Relaxed structures: Fm-3m Au(100) on Cmcm Sr2Ta2O7(010)

8 cells of Au(100) on 3 of Sr2Ta2O7(010), with [011] along [001]; the film is strained by +2.0% and −2.2% in the plane and −0.1% along its normal. The learned potential PET-MAD placed the film on the substrate, for up to three pairs of terminations. DFT then relaxed up to 6 Å on each side of the interface, with the rest of the substrate held and the rest of the film rigid, and the same atoms of each slab alone.

The interface (Au48O84Sr24Ta24), relaxed in r2SCAN+rVV10:
180
Lattice="0 5.6893 0 -11.8646 0 0 0 0 51.2" pbc="T T F"
O -9.886 2.858 6.756
O -5.931 2.858 6.756
O -1.976 2.858 6.756
O -9.887 5.657 6.769
O -5.932 5.657 6.769
O -1.977 5.657 6.769
Sr -7.91 4.257 7.262
Sr -3.955 4.257 7.262
Sr 0 4.257 7.262
Ta -9.885 1.418 7.875
Ta -5.931 1.418 7.875
Ta -1.976 1.418 7.875
O -7.909 1.422 8.238
O -3.954 1.422 8.238
O 0 1.422 8.238
O -9.888 0.03 9.605
O -5.933 0.03 9.605
O -1.978 0.03 9.605
O -9.89 2.824 9.597
O -5.935 2.824 9.597
O -1.98 2.824 9.597
Sr -11.859 1.424 10.842
Sr -7.904 1.424 10.842
Sr -3.95 1.424 10.842
Ta -9.882 4.268 10.829
Ta -5.928 4.268 10.829
Ta -1.973 4.268 10.829
O -7.91 4.267 11.038
O -3.955 4.267 11.038
O 0 4.267 11.038
O -9.887 0 12.319
O -5.932 0 12.319
O -1.977 0 12.319
O -9.887 2.845 12.319
O -5.932 2.845 12.319
O -1.977 2.845 12.319
O -7.91 1.422 13.601
O -3.955 1.422 13.601
O 0 1.422 13.601
Ta -9.887 1.422 13.816
Ta -5.932 1.422 13.816
Ta -1.977 1.422 13.816
Sr -7.91 4.267 13.774
Sr -3.955 4.267 13.774
Sr 0 4.267 13.774
O -9.887 2.893 15.024
O -5.932 2.893 15.024
O -1.977 2.893 15.024
O -9.887 5.641 15.024
O -5.932 5.641 15.024
O -1.977 5.641 15.024
O -7.91 4.267 16.384
O -3.955 4.267 16.384
O 0 4.267 16.384
Ta -9.887 4.267 16.67
Ta -5.932 4.267 16.67
Ta -1.977 4.267 16.67
O -9.887 2.907 17.942
O -5.932 2.907 17.942
O -1.977 2.907 17.942
O -9.887 5.627 17.942
O -5.932 5.627 17.942
O -1.977 5.627 17.942
Sr -7.91 1.422 18.108
Sr -3.955 1.422 18.108
Sr 0 1.422 18.108
Sr -9.887 4.267 20.124
Sr -5.932 4.267 20.124
Sr -1.977 4.267 20.124
O -7.91 0.062 20.29
O -3.955 0.062 20.29
O 0 0.062 20.29
O -7.91 2.783 20.29
O -3.955 2.783 20.29
O 0 2.783 20.29
Ta -7.91 1.422 21.561
Ta -3.955 1.422 21.561
Ta 0 1.422 21.561
O -9.887 1.422 21.848
O -5.932 1.422 21.848
O -1.977 1.422 21.848
O -7.91 0.048 23.207
O -3.955 0.048 23.207
O 0 0.048 23.207
O -7.91 2.796 23.207
O -3.955 2.796 23.207
O 0 2.796 23.207
Ta -7.91 4.267 24.415
Ta -3.955 4.267 24.415
Ta 0 4.267 24.415
Sr -9.887 1.422 24.457
Sr -5.932 1.422 24.457
Sr -1.977 1.422 24.457
O -9.887 4.267 24.631
O -5.932 4.267 24.631
O -1.977 4.267 24.631
O -7.91 0 25.912
O -3.955 0 25.912
O 0 0 25.912
O -7.91 2.845 25.912
O -3.955 2.845 25.912
O 0 2.845 25.912
O -9.885 1.41 27.2
O -5.932 1.415 27.196
O -1.98 1.458 27.203
Ta -7.912 1.429 27.404
Ta -3.953 1.421 27.405
Ta 0 1.425 27.412
Sr -9.894 4.276 27.384
Sr -5.933 4.271 27.378
Sr -1.969 4.257 27.38
O -11.822 2.869 28.634
O -7.899 2.876 28.64
O -3.935 5.616 28.591
O -0.037 5.619 28.581
O -7.888 5.658 28.621
O -4.01 2.835 28.67
O -1.989 4.152 29.998
O -5.931 4.311 29.973
O -9.876 4.351 29.996
Ta -7.912 4.307 30.318
Ta -3.95 4.305 30.316
Ta -0.001 4.303 30.315
Sr -5.929 1.47 31.003
Sr -9.885 1.432 31.33
O -3.938 0.083 31.416
O -0.063 0.075 31.405
Sr -1.981 1.581 31.354
O -7.859 0.035 31.487
O -11.802 2.919 31.508
O -7.886 2.883 31.485
O -4.04 2.935 31.548
Au -7.428 0.076 34.069
Au -4.431 0.087 34.075
Au -7.445 2.919 34.065
Au -4.439 2.93 34.066
Au -10.406 2.932 34.249
Au -10.405 0.076 34.258
Au -1.466 0.081 34.256
Au -1.463 2.938 34.27
Au -5.937 1.505 36.078
Au -5.937 4.345 36.074
Au -8.848 1.503 36.175
Au -3.025 1.508 36.18
Au -8.842 4.346 36.177
Au -3.03 4.352 36.181
Au 0 1.506 36.279
Au 0.001 4.351 36.287
Au -10.344 0.083 38.248
Au -7.383 0.082 38.21
Au -4.488 0.084 38.215
Au -1.525 0.084 38.246
Au -10.345 2.927 38.248
Au -7.385 2.926 38.216
Au -4.488 2.928 38.214
Au -1.523 2.928 38.25
Au -8.902 1.504 40.27
Au -5.935 1.504 40.27
Au -2.969 1.504 40.27
Au -0.003 1.504 40.27
Au -8.902 4.349 40.27
Au -5.935 4.349 40.27
Au -2.969 4.349 40.27
Au -0.003 4.349 40.27
Au -10.388 0.075 42.337
Au -7.422 0.075 42.337
Au -4.455 0.075 42.337
Au -1.489 0.075 42.337
Au -10.388 2.92 42.337
Au -7.422 2.92 42.337
Au -4.455 2.92 42.337
Au -1.489 2.92 42.337
Au -8.904 1.499 44.378
Au -5.938 1.499 44.378
Au -2.972 1.499 44.378
Au -0.005 1.499 44.378
Au -8.904 4.344 44.378
Au -5.938 4.344 44.378
Au -2.972 4.344 44.378
Au -0.005 4.344 44.378

The strained slab of Fm-3m Au(100) alone (Au48), relaxed in r2SCAN+rVV10:
48
Lattice="0 5.6893 0 -11.8646 0 0 0 0 24" pbc="T T F"
Au -10.387 0.084 6.93
Au -7.421 0.084 6.93
Au -4.455 0.084 6.93
Au -1.488 0.084 6.93
Au -10.387 2.928 6.93
Au -7.421 2.928 6.93
Au -4.455 2.928 6.93
Au -1.488 2.928 6.93
Au -8.904 1.506 8.943
Au -5.938 1.506 8.943
Au -2.972 1.506 8.943
Au -0.006 1.506 8.943
Au -8.904 4.351 8.943
Au -5.938 4.351 8.943
Au -2.972 4.351 8.943
Au -0.006 4.351 8.943
Au -10.388 0.085 10.991
Au -7.422 0.085 10.991
Au -4.455 0.085 10.991
Au -1.489 0.085 10.991
Au -10.388 2.929 10.991
Au -7.422 2.929 10.991
Au -4.455 2.929 10.991
Au -1.489 2.929 10.991
Au -8.904 1.508 13.028
Au -5.938 1.508 13.028
Au -2.972 1.508 13.028
Au -0.006 1.508 13.028
Au -8.904 4.352 13.028
Au -5.938 4.352 13.028
Au -2.972 4.352 13.028
Au -0.006 4.352 13.028
Au -10.391 0.079 15.095
Au -7.425 0.079 15.095
Au -4.458 0.079 15.095
Au -1.492 0.079 15.095
Au -10.391 2.923 15.095
Au -7.425 2.923 15.095
Au -4.458 2.923 15.095
Au -1.492 2.923 15.095
Au -8.907 1.502 17.136
Au -5.941 1.502 17.136
Au -2.974 1.502 17.136
Au -0.008 1.502 17.136
Au -8.907 4.347 17.136
Au -5.941 4.347 17.136
Au -2.974 4.347 17.136
Au -0.008 4.347 17.136
